Relaxed point defects in KAsS2 (R-3)

Each is one defect in a periodic cell, named by the atoms that it adds and removes. Nearby atoms may have rearranged, and its site needn't be the most stable one. Unless it was free, the lattice is the bulk crystal's, which may come from another functional.

P in place of one S atom (As12K12PS23, charge +1), loosely relaxed in r2SCAN+rVV10:
48
Lattice="8.0399 4.6419 -5.8738 -8.0399 4.6419 -5.8738 0 9.2837 5.8738" pbc="T T T"
S -1.457 7.367 -9.227
S -0.419 10.593 -8.654
P 1.289 9.37 -8.605
K -4.314 7.7 -6.866
K 3.621 6.284 -6.777
K 0.888 13.961 -6.714
S 0.839 7.449 -5.744
S -2.014 9.53 -5.738
S 1.251 11.012 -5.495
S -2.218 5.988 -5.174
S 4.008 9.024 -5.18
S -1.692 12.9 -5.159
As -1.115 7.73 -4.548
As 1.969 9.07 -4.472
As -0.831 11.052 -4.461
As 5.987 4.63 -4.374
As -6.818 6.412 -4.426
As 0.665 16.907 -4.301
K 0.728 4.541 -3.933
K -4.468 11.033 -3.924
K 3.724 12.322 -3.829
S 4.008 4.926 -3.677
S -5.783 8.118 -3.65
S 1.898 15.28 -3.615
S -1.8 3.572 -2.289
S 5.906 10.595 -2.258
S -4.041 13.706 -2.27
K -3.734 6.259 -1.999
K 4.572 7.622 -1.997
K -0.678 13.964 -1.995
As 0.813 7.45 -1.563
As -0.87 1.784 -1.51
As -1.98 9.439 -1.46
As 1.112 10.879 -1.521
As 6.909 12.344 -1.477
As -6.034 13.782 -1.441
S 1.809 5.706 -0.768
S 2.196 12.59 -0.743
S -3.963 9.524 -0.62
S -1.165 7.581 -0.369
S 2.01 9.05 -0.423
S -0.83 11.1 -0.321
K 4.222 10.743 0.83
K -0.715 4.748 0.899
K -3.522 12.278 0.86
S -1.995 9.458 3.17
S 0.886 7.47 3.313
S 1.185 10.976 3.301

P in place of one S atom (As12K12PS23, atomic moments summing to 0.6 μB), loosely relaxed in r2SCAN+rVV10:
48
Lattice="8.0399 4.6419 -5.8738 -8.0399 4.6419 -5.8738 0 9.2837 5.8738" pbc="T T T"
S -1.246 7.598 -9.155
S -0.928 11.14 -9.116
P 2.036 9.077 -9.03
K 3.61 6.3 -6.814
K -4.421 7.659 -6.764
K 0.798 13.957 -6.73
S 0.862 7.456 -5.73
S -2.03 9.47 -5.674
S 1.178 10.954 -5.714
S -2.185 5.98 -5.178
S 3.974 9.06 -5.221
S -1.789 12.837 -5.196
As -1.082 7.709 -4.508
As 1.933 9.129 -4.528
As -0.811 11.044 -4.509
As 6.039 4.815 -4.406
As -6.905 6.224 -4.26
As 0.85 16.797 -4.33
K 0.79 4.621 -3.875
K 3.66 12.324 -3.86
K -4.44 10.94 -3.849
S 4.033 4.892 -3.603
S -5.879 8.003 -3.567
S 1.754 14.962 -3.591
S -1.738 3.579 -2.176
S 5.825 10.637 -2.184
S -4.076 13.662 -2.189
K -3.635 6.298 -2.02
K 4.443 7.642 -2.018
K -0.813 13.986 -2.02
As -6.138 13.755 -1.559
As -0.766 1.768 -1.521
As 1.131 10.881 -1.453
As 6.952 12.357 -1.526
As 0.827 7.516 -1.431
As -1.935 9.451 -1.44
S 1.784 5.735 -0.675
S -3.956 9.531 -0.682
S 2.195 12.599 -0.697
S -1.171 7.625 -0.257
S 2.027 9.1 -0.262
S -0.844 11.142 -0.289
K 4.332 10.875 0.946
K -0.766 4.702 0.968
K -3.525 12.238 0.955
S 0.838 7.432 3.117
S 1.195 10.96 3.124
S -2.016 9.498 3.187

P in place of one S atom (As12K12PS23, charge -1), loosely relaxed in r2SCAN+rVV10:
48
Lattice="8.0399 4.6419 -5.8738 -8.0399 4.6419 -5.8738 0 9.2837 5.8738" pbc="T T T"
S -0.985 11.146 -9.193
S -1.265 7.655 -9.087
S 1.949 9.237 -9.137
K -4.095 7.555 -6.99
K 0.817 13.871 -6.858
K 3.56 6.237 -6.81
S 0.901 7.506 -5.493
S -1.995 9.479 -5.513
S 1.179 10.98 -5.527
S 3.97 9.055 -5.426
S -2.043 5.928 -5.291
S -1.744 12.863 -5.215
As -6.89 6.314 -4.552
As 5.931 4.858 -4.363
As -1.102 7.656 -4.371
As 2.066 9.156 -4.398
As -0.812 11.091 -4.378
As 0.747 16.904 -4.375
K 0.809 4.565 -3.901
P -5.736 8.086 -3.872
K 3.629 12.375 -3.852
K -4.292 11.022 -3.674
S 1.738 15.139 -3.618
S 3.92 4.954 -3.525
S -1.743 3.588 -2.293
S 5.779 10.653 -2.179
S -4.065 13.717 -2.217
K -3.632 6.284 -2.131
K -0.748 13.94 -2.074
K 4.479 7.595 -1.927
As -0.811 1.778 -1.583
As 6.92 12.385 -1.555
As -6.128 13.754 -1.552
As 0.756 7.62 -1.547
As -1.994 9.434 -1.411
As 1.166 10.775 -1.421
S 2.159 12.641 -0.753
S -4.009 9.611 -0.564
S -1.172 7.593 -0.372
S 2.036 8.966 -0.261
S -0.818 11.085 -0.283
S 1.922 4.707 0.343
K 4.267 10.901 0.926
K -3.563 12.35 0.942
K -1.023 4.773 0.973
S 0.843 7.41 3.139
S -2.026 9.49 3.096
S 1.201 10.932 3.13

P in place of one S atom (As12K12PS23, charge +3), loosely relaxed in r2SCAN+rVV10:
48
Lattice="8.0399 4.6419 -5.8738 -8.0399 4.6419 -5.8738 0 9.2837 5.8738" pbc="T T T"
S -1.189 7.586 -9.119
S 2 9.083 -9.029
S 0.306 12.239 -8.908
K -3.95 7.553 -7.207
K 3.661 6.49 -6.83
K 0.759 14.082 -6.409
S 0.771 7.468 -5.741
S 1.096 10.949 -5.537
S -2.09 9.462 -5.371
S -1.848 12.849 -5.091
S -2.279 6.007 -4.995
S 3.871 9.088 -5.022
As 6.177 4.566 -4.617
As -7.085 5.969 -4.468
As -1.055 7.654 -4.39
As 1.806 9.077 -4.432
As -0.857 11.093 -4.344
As 0.914 16.674 -4.26
P -5.889 8.013 -4.172
K 0.767 4.519 -4.067
S 4.144 4.816 -4.023
K -4.547 11.134 -3.885
K 3.676 12.344 -3.857
S 1.772 14.935 -3.364
S -1.702 3.695 -2.294
K 4.865 7.57 -2.154
S -4.092 13.655 -2.121
K -3.817 6.297 -1.99
S 5.767 10.744 -2.034
K -0.887 13.952 -1.902
As -0.745 1.922 -1.551
As 0.718 7.254 -1.603
As 1.041 10.858 -1.554
As -2.045 9.55 -1.54
As 6.808 12.504 -1.405
As -6.116 13.894 -1.413
S -4.032 9.559 -0.753
S 2.18 12.493 -0.82
S 2.004 8.764 -0.704
S -1.202 7.591 -0.578
S -0.822 11.029 -0.259
S 1.766 4.518 0.078
K -1.174 4.921 0.913
K 4.181 10.716 0.912
K -3.549 12.247 0.971
S 1.221 10.959 3.112
S -2.007 9.594 3.2
S 0.801 7.488 3.471

P in place of one S atom (As12K12PS23, charge +2, atomic moments summing to 0.6 μB), loosely relaxed in r2SCAN+rVV10:
48
Lattice="8.0399 4.6419 -5.8738 -8.0399 4.6419 -5.8738 0 9.2837 5.8738" pbc="T T T"
S -1.197 7.558 -9.069
S 2.013 9.01 -9.041
S 0.11 12.097 -8.909
K -4.032 7.586 -7.189
K 3.593 6.433 -6.819
K 0.844 14.051 -6.516
S 0.759 7.474 -5.747
S -2.098 9.55 -5.601
S 1.153 10.969 -5.595
S -1.784 12.912 -5.183
S -2.301 6.039 -5.083
S 3.874 9.056 -5.065
As 6.186 4.544 -4.568
As -7.064 5.91 -4.461
As -1.137 7.749 -4.472
As -0.85 11.104 -4.455
As 1.802 9.092 -4.448
As 0.885 16.621 -4.265
K 0.69 4.569 -4.082
S 4.158 4.834 -3.989
P -5.986 7.96 -3.959
K -4.45 11.141 -3.876
K 3.663 12.327 -3.843
S 1.76 14.878 -3.404
S -1.738 3.675 -2.284
S -4.099 13.7 -2.177
K 4.805 7.611 -2.149
S 5.79 10.745 -2.082
K -3.772 6.258 -1.979
K -0.881 13.881 -1.944
As 0.788 7.352 -1.568
As -2.022 9.532 -1.56
As -0.78 1.919 -1.499
As 1.111 10.823 -1.523
As 6.83 12.487 -1.399
As -6.11 13.89 -1.418
S -4.002 9.534 -0.702
S 2.199 12.502 -0.737
S -1.18 7.616 -0.561
S 2.055 8.855 -0.53
S -0.814 11.031 -0.275
S 1.79 4.511 0.312
K -1.175 4.946 0.896
K 4.245 10.738 0.896
K -3.518 12.263 0.924
S -2.022 9.589 3.244
S 1.19 10.994 3.169
S 0.811 7.508 3.426
